Relaxed structures from a DFT study of these cases:
- Al on Zn's site with added H near the interface of amorphous HfO2 on amorphous InGaZn4O7
- Al on Zn's site near the interface of amorphous HfO2 on amorphous InGaZn4O7

They can include metastable forms and reference structures, such as a clean host or a free molecule. Learned potentials proposed many of the starting structures, and made any amorphous part.

A periodic cell (Ga11HHf40In11O157Zn44, charge -1), relaxed in r2SCAN:
264
Lattice="11 0 0 0 11 0 0 0 26.5684" pbc="T T T"
O 4.398 8.601 0.137
O 10.958 7.1 0.547
O 2.966 6.462 0.668
In 1.475 2.497 0.845
O 6.774 8.955 0.928
O 9.728 9.479 0.853
Zn 0.166 10.769 1.045
Zn 7.356 7.097 1.123
O 6.197 5.529 1.312
Zn 5.926 1.783 1.434
O 1.888 9.953 1.442
O 1.303 4.462 1.479
Zn 2.892 8.353 1.476
O 5.185 10.974 1.511
In 8.006 10.49 1.589
O 10.868 1.559 1.968
Zn 4.453 5.999 1.975
Zn 3.342 0.047 2.147
Zn 10.184 7.909 2.181
O 7.829 1.431 2.281
O 2.638 1.843 2.472
Zn 5.555 9.145 2.549
O 5.405 3.231 2.568
O 8.908 4.097 2.71
Zn 6.933 4.351 2.717
Ga 9.328 2.334 2.782
O 8.447 7.243 2.764
O 4.27 7.779 2.88
Zn 1.482 5.157 3.229
O 3.47 5.405 3.604
O 7.072 9.971 3.585
Zn 1.014 1.826 3.704
In 3.747 3.209 3.741
O 0.131 6.484 3.654
O 10.326 9.162 3.872
O 4.033 10.525 3.979
In 9.038 5.708 4.135
Zn 5.805 0.27 4.389
O 1.738 3.521 4.441
O 10.097 1.836 4.464
Zn 8.255 8.742 4.501
O 7.06 4.908 4.622
Ga 3.644 7.014 4.618
O 2.224 8.328 4.564
Zn 10.199 10.914 4.719
Ga 0.434 7.935 4.759
O 4.988 2.056 5.027
O 1.33 0.274 5.093
Ga 2.781 10.009 5.16
Zn 6.403 3.332 5.472
O 8.337 7.203 5.631
O 5.064 7.362 5.733
Zn 1.05 4.683 5.918
O 10.047 4.929 5.871
O 7.824 2.126 6.123
Zn 9.557 3.019 6.095
Zn 6.554 6.141 6.135
O 8.943 10.253 6.059
O 2.425 6.063 6.265
O 5.99 10.81 6.37
Ga 1.224 1.355 6.625
O 0.144 7.909 6.57
Zn 5.363 8.975 6.75
Ga 7.722 0.418 6.825
Zn 4.734 1.35 6.795
O 0.482 2.989 6.923
O 5.407 4.447 6.926
O 3.294 9.473 6.888
In 9.475 6.586 7.325
O 2.887 1.133 7.397
Zn 10.284 9.549 7.367
Zn 3.762 5.268 7.479
Zn 2.039 7.663 7.539
O 0.108 0.32 7.681
O 7.569 5.765 7.927
H 8.386 3.152 8.28
O 6.341 8.446 8.384
O 5.254 2.053 8.534
In 6.704 3.682 8.487
Ga 2.677 10.476 8.46
O 7.735 0.304 8.671
Zn 0.642 3.902 8.704
O 10.693 5.589 8.742
O 3.52 6.923 8.845
O 9.45 8.413 8.753
O 1.468 9.103 8.827
O 2.614 4.168 8.885
Zn 3.34 2.379 9.2
Ga 0.238 0.947 9.421
Zn 5.793 0.524 9.543
Zn 4.639 8.398 9.472
In 6.717 6.518 9.631
O 4.201 10.287 9.601
O 2.04 0.785 9.817
O 10.722 2.62 9.838
In 7.768 9.397 9.758
O 5.358 4.923 10.044
In 10.972 8.964 10.315
Zn 8.248 1.442 10.391
In 3.305 5.53 10.442
O 10.107 10.895 10.366
Ga 10.277 5.934 10.471
O 7.299 3.136 10.66
O 8.43 6.156 10.889
O 6.044 8.034 10.888
O 6.936 0.011 11.052
O 4.011 2.148 11.067
O 0.538 7.127 11.093
Zn 5.527 3.365 11.416
In 3.331 0.032 11.52
O 8.946 8.89 11.496
Zn 8.401 4.329 11.7
O 10.402 4.58 11.746
Zn 10.748 2.65 11.781
O 1.595 9.821 11.929
O 2.273 4.642 12.082
O 3.71 6.913 12.108
Zn 2.07 7.979 12.176
Zn 9.409 10.652 12.228
O 9.088 1.602 12.305
Zn 2.692 2.714 12.401
Zn 8.291 7.423 12.547
Ga 5.161 7.98 12.587
O 4.712 9.78 12.59
Zn 6.394 10.805 12.902
O 0.994 1.85 12.995
Zn 0.565 5.483 13.065
O 5.117 4.05 13.214
O 6.543 7.048 13.433
O 3.69 0.966 13.475
O 8.185 4.132 13.631
Zn 3.469 5.163 13.619
Zn 1.046 10.891 13.69
O 6.524 1.632 13.782
O 1.385 7.152 13.786
Ga 8.258 2.286 13.853
O 9.534 6.694 13.892
O 10.208 10 13.874
Zn 6.473 5.11 13.999
Zn 10.737 8.151 14.324
O 7.161 9.615 14.27
O 2.93 3.238 14.402
O 10.938 4.311 14.649
Zn 4.077 10.293 14.595
Hf 4.787 2.262 14.676
O 4.51 8.234 14.72
O 2.179 9.757 14.895
Hf 1.121 2.72 14.998
O 9.3 1.557 15.19
Hf 9.274 5.277 15.345
Hf 2.572 7.743 15.426
Hf 8.736 10.356 15.36
O 3.098 5.785 15.45
Hf 6.502 7.865 15.529
O 0.963 0.884 15.62
O 7.257 5.918 15.631
O 4.756 0.714 16.028
O 5.094 3.782 16.056
O 8.457 8.374 16.11
O 0.635 7.973 16.159
O 8.201 3.79 16.274
O 7.523 0.482 16.541
O 10.231 10.026 16.625
O 1.837 3.33 16.824
Hf 1.295 10.295 16.868
O 5.367 6.582 17.021
O 5.861 9.12 17.007
Hf 3.389 4.651 17.126
O 9.81 6.048 17.136
Hf 8.724 2.079 17.235
O 2.889 8.783 17.202
Hf 6.598 4.728 17.389
Hf 10.078 8.055 17.457
Hf 5.837 0.086 17.665
O 1.944 0.702 18.092
O 10.256 3.527 18.071
Hf 4.461 7.932 18.199
O 10.152 1.044 18.304
O 7.232 2.864 18.345
O 2.973 6.235 18.334
Hf 0.909 2.311 18.522
O 4.884 4.28 18.517
O 0.308 9.4 18.65
O 7.678 5.819 18.759
O 8.734 8.664 18.917
O 7.497 0.292 19.005
O 4.732 9.883 18.975
O 5.082 1.491 19.213
O 2.314 3.798 19.238
Hf 9.567 5.115 19.191
O 0.293 6.848 19.338
Hf 9.359 10.602 19.568
O 5.626 7.418 19.836
Hf 4.187 3.227 20.096
Hf 1.842 5.668 20.102
Hf 7.207 1.983 20.325
Hf 7.654 7.68 20.3
O 8.65 3.633 20.381
Hf 1.061 8.76 20.373
O 0.631 1.99 20.523
O 2.749 7.568 20.634
O 2.39 10.304 20.559
Hf 4.35 10.964 20.565
O 10.945 4.667 20.739
O 8.985 1.114 20.851
O 8.981 6.4 20.944
O 5.896 3.407 21.117
O 10.876 10.335 21.058
O 3.33 1.662 21.193
O 3.581 5.003 21.201
O 8.348 9.507 21.286
O 6.161 0.508 21.431
Hf 10.013 2.735 21.572
Hf 4.686 7.364 21.676
Hf 1.582 0.703 21.845
O 4.702 9.434 21.9
O 10.955 7.978 22.063
O 6.704 7.977 22.165
O 1.405 5.927 22.32
Hf 10.218 5.889 22.481
O 5.753 5.87 22.641
O 7.858 2.525 22.667
Hf 6.587 10.031 22.724
Hf 9.881 9.854 22.848
O 10.842 1.143 22.948
O 1.742 3.248 22.964
Hf 6.549 4.057 22.981
O 1.656 9.71 23.007
O 10.305 3.932 23.204
Hf 2.963 4.673 23.152
O 8.28 5.475 23.446
O 3.569 7.255 23.37
Hf 1.54 7.703 23.462
O 4.631 3.471 23.635
O 8.284 10.877 23.557
O 2.369 0.982 23.785
O 8.835 8.254 23.781
Hf 7.108 7.065 24.101
O 5.734 0.579 24.225
Hf 0.551 2.45 24.49
O 10.959 6.707 24.471
O 6.058 8.876 24.509
Hf 7.761 1.492 24.663
O 10.79 9.651 24.726
Hf 4.073 1.869 24.855
Zn 9.15 4.126 24.903
O 2.465 5.652 24.874
O 7.194 3.566 24.977
Hf 1.855 10.414 25.01
O 9.551 2.082 25.104
O 5.599 6.094 25.253
O 2.151 8.389 25.284
Hf 3.911 7.143 25.485
O 2.411 2.893 25.593
Hf 9.853 8.085 25.646
O 10.996 4.091 25.741
O 3.677 0.01 25.761
O 8.188 6.993 25.911
O 0.823 0.862 26.031
Hf 5.57 10.165 26.078
O 7.307 0.356 26.307
Zn 5.923 4.383 26.278
O 5.134 2.579 26.371
Hf 1.103 5.627 26.419

A periodic cell (Ga11HHf40In11O157Zn44, charge -1), relaxed in r2SCAN:
264
Lattice="11 0 0 0 11 0 0 0 26.5684" pbc="T T T"
O 4.389 8.596 0.12
O 10.938 7.102 0.566
O 2.948 6.459 0.657
In 1.44 2.508 0.845
O 6.756 8.957 0.937
O 9.707 9.48 0.879
Zn 7.343 7.103 1.141
Zn 0.141 10.775 1.056
O 6.162 5.546 1.289
Zn 2.874 8.359 1.448
O 1.876 9.963 1.408
Zn 5.879 1.791 1.45
O 1.284 4.475 1.472
O 5.165 10.973 1.51
In 7.98 10.495 1.605
O 10.825 1.568 1.992
Zn 4.421 5.996 1.977
Zn 3.324 0.049 2.153
Zn 10.144 7.907 2.205
O 7.769 1.438 2.299
O 2.594 1.833 2.468
O 5.349 3.264 2.553
Zn 5.54 9.149 2.559
O 8.862 4.111 2.696
Zn 6.894 4.372 2.685
Ga 9.271 2.349 2.782
O 8.42 7.232 2.799
O 4.239 7.793 2.858
Zn 1.454 5.185 3.217
O 3.438 5.429 3.618
O 7.058 9.959 3.596
Zn 0.943 1.844 3.709
In 3.689 3.209 3.725
O 0.089 6.477 3.696
O 10.295 9.165 3.904
O 4.029 10.536 3.992
In 9.006 5.682 4.163
Zn 5.808 0.262 4.42
O 1.678 3.537 4.399
O 9.96 1.851 4.487
O 6.988 4.969 4.573
Ga 3.633 7.06 4.6
O 2.196 8.354 4.553
Zn 8.236 8.755 4.567
Zn 10.169 10.93 4.74
Ga 0.416 7.94 4.78
O 4.949 2.072 5.018
O 1.31 0.311 5.079
Ga 2.763 10.025 5.164
Zn 6.246 3.451 5.43
O 8.295 7.182 5.692
O 5.062 7.466 5.688
Zn 1.024 4.678 5.904
O 10.001 4.852 5.902
Zn 6.5 6.19 6.108
O 8.89 10.281 6.066
Zn 9.575 2.925 6.249
O 2.358 6.094 6.265
O 6.123 10.907 6.388
Ga 1.286 1.346 6.644
O 0.111 7.912 6.589
O 7.479 2.56 6.693
Zn 5.423 9.067 6.727
Zn 4.779 1.329 6.803
Ga 7.882 0.648 6.946
O 5.315 4.595 6.885
O 3.288 9.49 6.884
O 0.632 3 6.953
H 9.477 1.477 7.164
In 9.478 6.534 7.335
Zn 10.207 9.547 7.342
O 2.945 1.133 7.417
Zn 3.664 5.296 7.497
Zn 2.015 7.652 7.561
O 0.418 0.108 7.744
O 7.629 5.553 7.99
O 6.357 8.363 8.339
In 6.575 3.674 8.38
Ga 2.624 10.458 8.458
O 5.224 2.055 8.564
Zn 0.674 3.882 8.732
O 7.687 0.279 8.752
O 10.705 5.563 8.753
O 3.534 6.88 8.85
O 9.429 8.389 8.75
O 2.623 4.157 8.933
O 1.587 8.979 8.963
Zn 3.326 2.352 9.215
Ga 0.26 0.914 9.423
Zn 4.627 8.382 9.415
Zn 5.763 0.518 9.58
In 6.725 6.471 9.61
O 4.2 10.268 9.583
O 10.689 2.58 9.797
In 7.725 9.354 9.776
O 2.056 0.785 9.86
O 5.359 4.905 10.065
In 10.966 8.924 10.301
Zn 8.25 1.365 10.41
O 7.374 3.133 10.405
O 10.121 10.862 10.356
In 3.315 5.518 10.466
Ga 10.275 5.911 10.478
O 6.045 8.011 10.845
O 8.426 6.128 10.889
O 4.059 2.117 11.077
O 0.509 7.102 11.137
O 6.907 10.984 11.098
Zn 5.58 3.346 11.352
O 8.936 8.87 11.492
In 3.34 10.994 11.519
Zn 8.405 4.269 11.632
O 10.408 4.537 11.726
Zn 10.765 2.616 11.754
O 1.593 9.809 11.952
O 2.277 4.616 12.093
O 3.711 6.895 12.117
Zn 2.069 7.967 12.181
Zn 9.417 10.626 12.222
O 9.081 1.593 12.281
Zn 2.723 2.684 12.393
Zn 8.301 7.393 12.543
Ga 5.176 7.954 12.548
O 4.707 9.737 12.595
Zn 6.38 10.778 12.936
O 1.007 1.833 12.978
Zn 0.569 5.46 13.053
O 5.142 4.012 13.17
O 6.541 7.035 13.417
O 3.704 0.93 13.479
O 8.18 4.106 13.564
Zn 3.487 5.128 13.618
Zn 1.053 10.867 13.687
O 6.539 1.613 13.784
O 1.392 7.129 13.791
Ga 8.269 2.271 13.851
O 9.542 6.673 13.885
O 10.202 9.979 13.871
Zn 6.478 5.09 13.969
Zn 10.747 8.13 14.323
O 7.152 9.589 14.29
O 2.946 3.211 14.394
O 10.934 4.282 14.637
Zn 4.075 10.261 14.604
Hf 4.799 2.234 14.671
O 4.51 8.217 14.752
O 2.178 9.731 14.903
Hf 1.129 2.698 14.983
O 9.309 1.531 15.177
Hf 9.276 5.26 15.335
O 3.107 5.758 15.443
Hf 2.576 7.716 15.432
Hf 8.738 10.329 15.364
Hf 6.498 7.846 15.528
O 0.971 0.864 15.608
O 7.254 5.893 15.606
O 4.766 0.694 16.029
O 5.096 3.763 16.043
O 8.461 8.348 16.112
O 8.196 3.761 16.236
O 0.637 7.948 16.164
O 7.532 0.461 16.544
O 10.238 10.003 16.623
O 1.833 3.31 16.813
Hf 1.299 10.275 16.866
O 5.375 6.561 17.023
O 5.874 9.097 17.021
Hf 3.387 4.627 17.12
O 9.81 6.025 17.121
Hf 8.728 2.064 17.221
O 2.889 8.767 17.21
Hf 6.596 4.708 17.373
Hf 10.082 8.032 17.46
Hf 5.842 0.066 17.668
O 1.941 0.688 18.09
O 10.249 3.511 18.062
Hf 4.465 7.918 18.196
O 10.148 1.027 18.298
O 7.237 2.848 18.33
O 2.97 6.215 18.324
Hf 0.904 2.295 18.517
O 4.883 4.258 18.506
O 7.679 5.797 18.741
O 0.311 9.385 18.652
O 8.737 8.651 18.919
O 7.49 0.273 19.011
O 4.723 9.872 18.974
O 5.082 1.479 19.212
O 2.309 3.784 19.228
Hf 9.561 5.099 19.184
O 0.279 6.829 19.325
Hf 9.356 10.591 19.57
O 5.628 7.409 19.837
Hf 4.182 3.215 20.091
Hf 1.836 5.656 20.091
Hf 7.203 1.973 20.319
Hf 7.653 7.677 20.305
O 8.645 3.621 20.374
Hf 1.058 8.753 20.376
O 0.624 1.978 20.52
O 2.745 7.554 20.623
O 2.385 10.292 20.574
Hf 4.346 10.955 20.565
O 10.939 4.655 20.737
O 8.979 1.106 20.847
O 8.972 6.386 20.941
O 5.891 3.398 21.112
O 10.871 10.325 21.061
O 3.325 1.652 21.193
O 3.567 4.985 21.197
O 8.346 9.498 21.288
O 6.156 0.502 21.432
Hf 10.006 2.727 21.571
Hf 4.682 7.359 21.674
Hf 1.574 0.698 21.851
O 4.7 9.427 21.899
O 10.948 7.966 22.065
O 6.701 7.972 22.167
O 1.397 5.919 22.318
Hf 10.209 5.881 22.477
O 5.745 5.862 22.628
O 7.853 2.522 22.664
Hf 6.586 10.026 22.725
O 10.829 1.136 22.948
Hf 9.883 9.849 22.858
O 1.729 3.229 22.954
Hf 6.538 4.05 22.978
O 1.623 9.704 23.024
Hf 2.947 4.657 23.145
O 10.298 3.927 23.203
O 8.274 5.472 23.448
O 3.562 7.264 23.367
Hf 1.531 7.692 23.468
O 4.619 3.463 23.63
O 8.28 10.875 23.555
O 2.348 0.971 23.797
O 8.834 8.249 23.786
Hf 7.104 7.063 24.103
O 5.728 0.577 24.227
Hf 0.539 2.444 24.491
O 10.95 6.704 24.485
O 6.061 8.876 24.509
Hf 7.75 1.485 24.665
O 10.767 9.661 24.752
Hf 4.058 1.864 24.856
Zn 9.139 4.12 24.9
O 2.449 5.652 24.86
O 7.181 3.56 24.974
Hf 1.838 10.408 25.033
O 9.54 2.08 25.104
O 5.588 6.086 25.234
O 2.131 8.38 25.292
Hf 3.903 7.135 25.477
O 2.398 2.89 25.591
O 10.987 4.087 25.742
Hf 9.839 8.087 25.661
O 3.668 0.006 25.759
O 8.17 7 25.922
O 0.804 0.869 26.045
Hf 5.563 10.162 26.078
O 7.305 0.348 26.308
Zn 5.906 4.381 26.268
O 5.121 2.576 26.369
Hf 1.084 5.638 26.408

A periodic cell (Ga11HHf40In11O157Zn44, charge -1), relaxed in r2SCAN:
264
Lattice="11 0 0 0 11 0 0 0 26.5684" pbc="T T T"
O 4.381 8.594 0.116
O 2.933 6.461 0.644
O 10.926 7.109 0.558
In 1.464 2.519 0.825
O 6.745 8.95 0.938
O 9.688 9.485 0.885
Zn 0.112 10.797 1.014
Zn 7.324 7.093 1.123
O 6.136 5.55 1.303
O 1.851 9.967 1.34
O 1.268 4.486 1.431
Zn 2.847 8.36 1.437
Zn 5.833 1.797 1.454
O 5.146 10.965 1.523
In 7.955 10.505 1.591
O 10.819 1.59 1.921
Zn 4.396 6.014 1.989
Zn 3.288 0.032 2.145
O 7.737 1.464 2.22
Zn 10.139 7.917 2.192
O 2.578 1.823 2.457
Zn 5.512 9.129 2.53
O 5.322 3.266 2.573
O 8.846 4.15 2.603
Ga 9.25 2.381 2.655
Zn 6.869 4.371 2.696
O 8.4 7.232 2.794
O 4.19 7.809 2.867
Zn 1.435 5.215 3.165
O 3.414 5.433 3.612
O 7.026 9.96 3.594
Zn 0.899 1.838 3.688
In 3.653 3.207 3.732
O 0.074 6.519 3.666
O 10.219 9.184 3.924
O 3.926 10.583 4.013
In 9.042 5.654 4.13
O 1.616 3.56 4.301
Zn 5.725 0.226 4.395
O 9.874 1.874 4.355
Zn 8.188 8.643 4.418
O 2.147 8.391 4.535
O 7.067 4.876 4.609
Ga 3.573 7.051 4.645
Zn 10.102 10.972 4.728
Ga 0.375 7.975 4.782
O 4.949 2.066 5.021
O 1.21 0.352 5.123
Ga 2.67 10.066 5.199
Zn 6.283 3.377 5.461
O 5.09 7.427 5.637
O 8.318 7.16 5.659
Zn 1.105 4.705 5.857
O 10.063 4.833 5.869
Zn 9.532 2.952 6.077
Zn 6.518 6.152 6.084
O 2.446 6.148 6.227
O 8.913 10.43 6.156
O 5.987 10.849 6.377
O 0.104 7.929 6.598
Ga 1.113 1.425 6.71
O 7.622 2.437 6.694
Zn 5.338 8.991 6.734
Zn 4.643 1.312 6.776
Ga 7.662 0.537 6.932
H 10.264 1.749 6.876
O 5.349 4.547 6.882
O 3.233 9.421 6.881
O 1.266 3.201 7.038
In 9.505 6.527 7.316
O 2.871 1.044 7.415
Zn 10.191 9.57 7.37
Zn 3.679 5.253 7.521
Zn 2.069 7.67 7.564
O 0.484 0.036 7.859
O 7.659 5.528 7.96
O 6.368 8.363 8.324
In 6.599 3.659 8.397
O 5.237 2.043 8.505
Ga 2.575 10.445 8.462
O 7.704 0.288 8.744
Zn 0.757 3.921 8.743
O 10.733 5.578 8.746
O 3.602 6.875 8.837
O 9.416 8.39 8.759
O 2.723 4.199 9.042
O 1.631 8.924 9.041
Zn 3.325 2.347 9.194
Zn 4.636 8.4 9.426
Ga 0.3 0.921 9.499
Zn 5.734 0.556 9.615
In 6.757 6.492 9.569
O 4.196 10.274 9.576
O 10.732 2.605 9.781
In 7.714 9.365 9.789
O 2.088 0.811 9.919
O 5.438 4.917 10.076
In 10.951 8.925 10.301
Zn 8.281 1.353 10.416
O 7.406 3.116 10.392
O 10.115 10.882 10.385
In 3.398 5.548 10.504
Ga 10.29 5.916 10.469
O 6.078 8.027 10.835
O 8.44 6.133 10.871
O 6.909 0.003 11.091
O 4.119 2.112 11.06
O 0.485 7.115 11.173
Zn 5.613 3.351 11.361
O 8.937 8.887 11.499
In 3.354 10.993 11.525
Zn 8.419 4.277 11.619
O 10.422 4.547 11.721
Zn 10.784 2.636 11.751
O 1.595 9.828 11.968
O 2.313 4.633 12.123
O 3.727 6.946 12.1
Zn 2.069 7.984 12.169
Zn 9.436 10.633 12.247
O 9.102 1.606 12.289
Zn 2.76 2.692 12.375
Zn 8.32 7.392 12.531
Ga 5.205 7.975 12.539
O 4.734 9.754 12.598
Zn 6.399 10.798 12.939
O 1.033 1.851 12.967
Zn 0.597 5.469 13.041
O 5.158 4.021 13.174
O 6.559 7.047 13.411
O 3.724 0.944 13.474
O 8.192 4.118 13.552
Zn 3.495 5.109 13.659
Zn 1.07 10.879 13.688
O 6.557 1.627 13.784
O 1.412 7.141 13.79
Ga 8.287 2.286 13.854
O 9.55 6.683 13.883
O 10.219 9.985 13.886
Zn 6.494 5.106 13.96
Zn 10.761 8.133 14.319
O 7.166 9.602 14.291
O 2.963 3.208 14.403
O 10.947 4.29 14.629
Zn 4.094 10.271 14.604
Hf 4.815 2.241 14.676
O 4.527 8.225 14.752
O 2.199 9.746 14.906
Hf 1.14 2.704 14.974
O 9.324 1.541 15.18
Hf 9.289 5.266 15.326
Hf 2.592 7.729 15.423
Hf 8.751 10.335 15.371
O 3.113 5.767 15.461
Hf 6.514 7.855 15.525
O 0.978 0.871 15.605
O 7.265 5.902 15.601
O 4.779 0.699 16.027
O 5.101 3.771 16.049
O 8.475 8.355 16.113
O 8.201 3.769 16.226
O 0.65 7.963 16.159
O 7.543 0.472 16.545
O 10.246 10.011 16.636
O 1.836 3.316 16.809
Hf 1.31 10.278 16.862
O 5.39 6.568 17.02
O 5.89 9.105 17.021
Hf 3.389 4.632 17.134
O 9.82 6.029 17.111
Hf 8.738 2.077 17.219
O 2.9 8.769 17.208
Hf 6.603 4.718 17.366
Hf 10.099 8.033 17.461
Hf 5.852 0.073 17.669
O 1.951 0.691 18.087
O 10.254 3.518 18.057
Hf 4.479 7.925 18.189
O 10.155 1.035 18.298
O 7.245 2.857 18.327
O 2.981 6.224 18.338
Hf 0.911 2.298 18.508
O 4.894 4.269 18.509
O 7.689 5.811 18.736
O 0.332 9.381 18.651
O 8.75 8.655 18.918
O 7.494 0.277 19.012
O 4.728 9.879 18.971
O 5.089 1.486 19.209
O 2.317 3.792 19.217
Hf 9.571 5.109 19.176
O 0.272 6.82 19.309
Hf 9.359 10.597 19.565
O 5.627 7.412 19.836
Hf 4.188 3.22 20.088
Hf 1.835 5.66 20.09
Hf 7.208 1.981 20.317
Hf 7.656 7.678 20.295
O 8.65 3.628 20.373
Hf 1.063 8.765 20.381
O 0.631 1.981 20.51
O 2.733 7.552 20.648
O 2.391 10.299 20.584
Hf 4.352 10.961 20.562
O 10.944 4.657 20.73
O 8.983 1.113 20.844
O 8.97 6.387 20.94
O 5.895 3.407 21.108
O 10.871 10.331 21.056
O 3.332 1.659 21.187
O 3.561 4.977 21.204
O 8.347 9.502 21.284
O 6.161 0.506 21.427
Hf 10.015 2.733 21.558
Hf 4.683 7.359 21.675
Hf 1.578 0.712 21.852
O 4.707 9.429 21.89
O 10.948 7.961 22.056
O 6.705 7.97 22.161
O 1.392 5.906 22.321
Hf 10.203 5.883 22.476
O 5.746 5.867 22.633
O 7.843 2.523 22.663
Hf 6.596 10.023 22.709
O 10.826 1.132 22.945
O 1.706 3.193 22.92
Hf 9.894 9.854 22.858
Hf 6.531 4.051 22.978
O 1.593 9.703 23.025
Hf 2.92 4.624 23.139
O 10.287 3.927 23.194
O 3.571 7.29 23.37
O 8.27 5.472 23.452
Hf 1.538 7.686 23.455
O 8.283 10.877 23.545
O 4.61 3.459 23.618
O 2.37 0.952 23.787
O 8.835 8.249 23.779
Hf 7.1 7.065 24.097
O 5.719 0.585 24.217
Hf 0.518 2.443 24.487
O 10.948 6.711 24.48
O 6.062 8.882 24.501
Hf 7.742 1.483 24.652
Hf 4.059 1.856 24.842
O 2.446 5.656 24.837
O 10.752 9.68 24.767
Zn 9.123 4.123 24.895
O 7.165 3.556 24.975
Hf 1.835 10.403 25.035
O 9.527 2.083 25.109
O 5.589 6.089 25.239
O 2.119 8.372 25.285
Hf 3.9 7.131 25.472
O 2.389 2.906 25.553
O 10.973 4.099 25.716
Hf 9.832 8.095 25.654
O 3.667 0.009 25.763
O 8.164 7.005 25.918
O 0.806 0.883 26.017
Hf 5.553 10.159 26.067
O 7.296 0.322 26.28
Zn 5.892 4.382 26.272
O 5.094 2.582 26.373
Hf 1.069 5.652 26.377
